Relaxed structures from a DFT study of CH3C(O)CH2O adsorbed on Cu(111)

They can include metastable forms and reference structures, such as a clean host or a free molecule. Learned potentials proposed many of the starting structures, and made any amorphous part.

A slab (C3Cu64H5O2), relaxed in rev-vdW-DF2 with the first 32 atoms held:
74
Lattice="10.2041 0 0 -5.102 8.837 0 0 0 25" pbc="T T F"
Cu 1.276 0.736 6
Cu 3.826 0.736 6
Cu 6.378 0.736 6
Cu 8.929 0.736 6
Cu 0 2.946 6
Cu 2.551 2.946 6
Cu 5.102 2.946 6
Cu 7.653 2.946 6
Cu -1.276 5.155 6
Cu 1.275 5.155 6
Cu 3.826 5.155 6
Cu 6.378 5.155 6
Cu -2.551 7.364 6
Cu 0 7.364 6
Cu 2.551 7.364 6
Cu 5.102 7.364 6
Cu 0 0 8.083
Cu 2.551 0 8.083
Cu 5.102 0 8.083
Cu 7.653 0 8.083
Cu -1.276 2.209 8.083
Cu 1.275 2.209 8.083
Cu 3.826 2.209 8.083
Cu 6.378 2.209 8.083
Cu -2.551 4.418 8.083
Cu 0 4.418 8.083
Cu 2.551 4.418 8.083
Cu 5.102 4.418 8.083
Cu -3.827 6.628 8.083
Cu -1.276 6.628 8.083
Cu 1.276 6.628 8.083
Cu 3.826 6.628 8.083
Cu -0.029 1.489 10.148
Cu 2.525 1.486 10.144
Cu 1.246 3.701 10.135
Cu -0.023 5.909 10.132
Cu -3.851 8.117 10.144
Cu -1.296 8.113 10.133
Cu 1.249 8.112 10.132
Cu 3.795 8.117 10.135
Cu 5.071 1.497 10.156
Cu 7.622 1.507 10.172
Cu -1.321 3.692 10.172
Cu 3.807 3.705 10.161
Cu 6.352 3.697 10.179
Cu -2.587 5.906 10.155
Cu 2.537 5.899 10.169
Cu 5.072 5.897 10.16
Cu 3.778 0.729 12.201
Cu 6.343 0.714 12.189
Cu 8.902 0.743 12.2
Cu 1.24 0.757 12.215
Cu 2.483 2.946 12.181
Cu 5.04 2.858 12.208
Cu -0.019 2.965 12.2
Cu -1.274 5.196 12.188
Cu 1.23 5.174 12.21
Cu 6.421 5.254 12.203
Cu -2.568 7.411 12.201
Cu -0.03 7.381 12.21
Cu 2.511 7.394 12.21
Cu 5.068 7.423 12.181
Cu 7.638 2.953 12.294
Cu 3.731 5.21 12.252
O 5.197 4.367 13.56
O 7.495 3.059 14.422
C 5.442 4.24 14.921
C 6.741 3.541 15.266
H 4.634 3.663 15.423
H 5.466 5.233 15.422
C 7.102 3.475 16.724
H -2.34 4.246 16.923
H 7.55 2.5 16.952
H 6.239 3.664 17.376

A slab (C3Cu64H5O2), relaxed in rev-vdW-DF2 with the first 32 atoms held:
74
Lattice="10.2041 0 0 -5.102 8.837 0 0 0 25" pbc="T T F"
Cu 1.276 0.736 6
Cu 3.826 0.736 6
Cu 6.378 0.736 6
Cu 8.929 0.736 6
Cu 0 2.946 6
Cu 2.551 2.946 6
Cu 5.102 2.946 6
Cu 7.653 2.946 6
Cu -1.276 5.155 6
Cu 1.275 5.155 6
Cu 3.826 5.155 6
Cu 6.378 5.155 6
Cu -2.551 7.364 6
Cu 0 7.364 6
Cu 2.551 7.364 6
Cu 5.102 7.364 6
Cu 0 0 8.083
Cu 2.551 0 8.083
Cu 5.102 0 8.083
Cu 7.653 0 8.083
Cu -1.276 2.209 8.083
Cu 1.275 2.209 8.083
Cu 3.826 2.209 8.083
Cu 6.378 2.209 8.083
Cu -2.551 4.418 8.083
Cu 0 4.418 8.083
Cu 2.551 4.418 8.083
Cu 5.102 4.418 8.083
Cu -3.827 6.628 8.083
Cu -1.276 6.628 8.083
Cu 1.276 6.628 8.083
Cu 3.826 6.628 8.083
Cu 5.068 1.491 10.131
Cu -1.305 3.702 10.142
Cu 1.249 3.701 10.14
Cu 3.798 3.695 10.13
Cu 6.345 3.696 10.133
Cu -2.577 5.904 10.142
Cu -0.03 5.908 10.147
Cu -1.3 8.118 10.136
Cu -0.024 1.48 10.178
Cu 2.501 1.479 10.172
Cu 7.635 1.487 10.152
Cu 2.526 5.921 10.165
Cu 5.076 5.917 10.154
Cu -3.863 8.126 10.177
Cu 1.262 8.114 10.162
Cu 3.799 8.118 10.165
Cu 3.807 0.752 12.193
Cu 6.308 0.777 12.185
Cu 8.862 0.838 12.213
Cu -0.036 3.006 12.187
Cu 2.522 2.98 12.191
Cu 5.065 2.965 12.205
Cu 7.605 2.989 12.203
Cu 3.79 5.135 12.184
Cu -1.307 5.177 12.217
Cu 1.234 5.173 12.211
Cu 6.359 5.154 12.203
Cu 5.114 7.313 12.211
Cu -2.552 7.363 12.187
Cu -0.04 7.385 12.213
Cu 1.259 0.77 12.297
Cu 2.472 7.352 12.258
O 3.939 8.209 13.615
O 1.14 0.699 14.424
C 4.194 8.367 14.966
C 0.382 0.256 15.286
H 8.484 0.102 15.47
H 4.245 7.386 15.491
C 0.727 0.415 16.741
H 0.999 1.46 16.94
H -3.489 8.636 16.959
H 10.11 0.106 17.402

A slab (C3Cu64H5O2), relaxed in rev-vdW-DF2 with the first 32 atoms held:
74
Lattice="10.2041 0 0 -5.102 8.837 0 0 0 25" pbc="T T F"
Cu 1.276 0.736 6
Cu 3.826 0.736 6
Cu 6.378 0.736 6
Cu 8.929 0.736 6
Cu 0 2.946 6
Cu 2.551 2.946 6
Cu 5.102 2.946 6
Cu 7.653 2.946 6
Cu -1.276 5.155 6
Cu 1.275 5.155 6
Cu 3.826 5.155 6
Cu 6.378 5.155 6
Cu -2.551 7.364 6
Cu 0 7.364 6
Cu 2.551 7.364 6
Cu 5.102 7.364 6
Cu 0 0 8.083
Cu 2.551 0 8.083
Cu 5.102 0 8.083
Cu 7.653 0 8.083
Cu -1.276 2.209 8.083
Cu 1.275 2.209 8.083
Cu 3.826 2.209 8.083
Cu 6.378 2.209 8.083
Cu -2.551 4.418 8.083
Cu 0 4.418 8.083
Cu 2.551 4.418 8.083
Cu 5.102 4.418 8.083
Cu -3.827 6.628 8.083
Cu -1.276 6.628 8.083
Cu 1.276 6.628 8.083
Cu 3.826 6.628 8.083
Cu 7.624 1.492 10.135
Cu 6.354 3.7 10.132
Cu -2.578 5.903 10.132
Cu -0.031 5.907 10.135
Cu 2.527 5.907 10.144
Cu 5.081 5.904 10.133
Cu 1.247 8.117 10.148
Cu 3.801 8.114 10.144
Cu -0.019 1.496 10.16
Cu 2.526 1.488 10.179
Cu 5.057 1.483 10.172
Cu -1.289 3.69 10.169
Cu 1.246 3.688 10.161
Cu 3.79 3.697 10.156
Cu -3.858 8.125 10.156
Cu -1.307 8.136 10.172
Cu 1.213 0.649 12.204
Cu 8.861 0.737 12.181
Cu 6.359 0.756 12.2
Cu 2.595 3.044 12.206
Cu 5.104 2.987 12.188
Cu 7.608 2.966 12.21
Cu -1.315 5.185 12.211
Cu 1.242 5.214 12.181
Cu 3.809 5.201 12.201
Cu 6.348 5.173 12.21
Cu -2.585 7.343 12.189
Cu -0.026 7.372 12.2
Cu 2.515 7.385 12.215
Cu 5.053 7.356 12.201
Cu 3.813 0.746 12.293
Cu -0.095 3.001 12.252
O 1.369 2.154 13.561
O 3.66 0.831 14.421
C 1.606 2.01 14.921
C 2.873 1.255 15.266
H 0.768 1.478 15.424
H 1.685 3 15.423
C 3.139 1.017 16.727
H -2.105 8.782 16.935
H 4.186 1.259 16.953
H 2.467 1.596 17.374

A slab (C3Cu64H5O2), relaxed in rev-vdW-DF2 with the first 32 atoms held:
74
Lattice="10.2041 0 0 -5.102 8.837 0 0 0 25" pbc="T T F"
Cu 1.276 0.736 6
Cu 3.826 0.736 6
Cu 6.378 0.736 6
Cu 8.929 0.736 6
Cu 0 2.946 6
Cu 2.551 2.946 6
Cu 5.102 2.946 6
Cu 7.653 2.946 6
Cu -1.276 5.155 6
Cu 1.275 5.155 6
Cu 3.826 5.155 6
Cu 6.378 5.155 6
Cu -2.551 7.364 6
Cu 0 7.364 6
Cu 2.551 7.364 6
Cu 5.102 7.364 6
Cu 0 0 8.083
Cu 2.551 0 8.083
Cu 5.102 0 8.083
Cu 7.653 0 8.083
Cu -1.276 2.209 8.083
Cu 1.275 2.209 8.083
Cu 3.826 2.209 8.083
Cu 6.378 2.209 8.083
Cu -2.551 4.418 8.083
Cu 0 4.418 8.083
Cu 2.551 4.418 8.083
Cu 5.102 4.418 8.083
Cu -3.827 6.628 8.083
Cu -1.276 6.628 8.083
Cu 1.276 6.628 8.083
Cu 3.826 6.628 8.083
Cu -0.03 1.485 10.14
Cu 2.522 1.49 10.149
Cu 5.077 1.486 10.143
Cu 1.249 3.703 10.139
Cu 3.799 3.702 10.139
Cu 2.521 5.913 10.135
Cu -3.857 8.116 10.141
Cu -1.301 8.116 10.145
Cu 1.251 8.114 10.135
Cu 3.793 8.114 10.137
Cu 7.622 1.508 10.173
Cu -1.31 3.7 10.162
Cu 6.362 3.707 10.175
Cu -2.581 5.899 10.165
Cu -0.045 5.902 10.168
Cu 5.09 5.9 10.173
Cu 6.335 0.735 12.2
Cu 8.907 0.736 12.205
Cu 1.243 0.757 12.215
Cu 3.79 0.759 12.213
Cu 0.007 2.942 12.174
Cu 5.035 2.945 12.17
Cu 2.518 2.968 12.212
Cu -1.254 5.215 12.231
Cu 1.259 5.174 12.202
Cu 3.769 5.181 12.199
Cu -2.584 7.428 12.18
Cu -0.024 7.4 12.202
Cu 2.514 7.384 12.209
Cu 5.053 7.405 12.208
Cu 7.626 2.877 12.258
Cu 6.275 5.231 12.268
O 7.636 4.417 13.58
H 5.505 2.826 14.615
C -2.257 4.466 14.975
H 5.136 4.506 15.034
H -1.255 4.042 15.157
H -2.239 5.523 15.306
C 5.541 3.564 15.441
C 6.964 3.739 15.896
H 4.923 3.2 16.27
O 7.361 3.363 16.983
